Relaxed point defects in HfNb3C4 (Pm-3m)

Each is one defect in a periodic cell, named by the atoms that it adds and removes. Nearby atoms may have rearranged, and its site needn't be the most stable one. Unless it was free, the lattice is the bulk crystal's, which may come from another functional.

One interstitial S atom (C32Hf8Nb24S), relaxed in r2SCAN with the lattice free:
65
Lattice="9.0807 0 0 0 9.1561 0.025 0 0.025 9.1561" pbc="T T T"
Hf 0.049 0.045 0.041
Hf 4.535 0.045 0.041
C 6.833 0.022 0.018
C 0.004 2.341 0.026
C 4.58 2.341 0.026
Nb 6.833 2.322 0.014
Hf 0.002 4.606 0.042
Hf 4.582 4.606 0.042
C 6.833 4.613 0.033
C 0.004 6.889 0.028
C 4.581 6.889 0.028
C 2.292 4.605 0.051
Nb 6.833 6.896 0.14
C 2.292 0.65 0.646
C 0.004 0.03 2.337
C 4.58 0.03 2.337
Nb 6.833 0.018 2.318
Nb 4.795 2.324 2.32
C 6.833 2.321 2.317
Nb 8.87 2.324 2.32
C 0.02 4.614 2.326
C 4.565 4.614 2.326
Nb 6.833 4.623 2.334
Nb 0.072 6.909 2.325
C 2.292 6.884 2.327
Nb 4.512 6.909 2.325
C 6.833 6.9 2.33
S 2.292 2.369 2.365
Nb 2.292 4.816 2.373
Nb 2.292 8.946 2.527
Nb 6.833 6.897 4.517
Hf 0.002 0.046 4.602
Hf 4.582 0.046 4.602
C 6.833 0.037 4.609
C 2.292 0.055 4.601
C 0.02 2.33 4.61
C 4.565 2.33 4.61
Nb 6.833 2.338 4.619
Hf 0.011 4.613 4.609
C 2.292 4.624 4.62
Hf 4.573 4.613 4.609
C 6.833 4.619 4.615
C 4.586 6.899 4.622
C 9.079 6.899 4.622
Nb 2.292 6.848 4.71
Nb 2.292 2.377 4.812
Nb 2.292 4.715 6.843
Nb 2.292 9.045 6.788
C 0.004 0.032 6.885
C 4.581 0.032 6.885
Nb 6.833 0.144 6.892
Nb 0.072 2.329 6.904
C 2.292 2.331 6.879
Nb 4.512 2.329 6.904
C 6.833 2.335 6.896
Nb 6.833 4.521 6.893
C 4.586 4.626 6.895
C 9.079 4.626 6.895
C 2.292 6.883 6.879
Nb 4.693 6.916 6.911
C 6.833 6.918 6.914
Nb 8.972 6.916 6.911
Nb 2.292 2.531 8.942
C 2.292 8.888 8.884
Nb 2.292 6.793 9.041
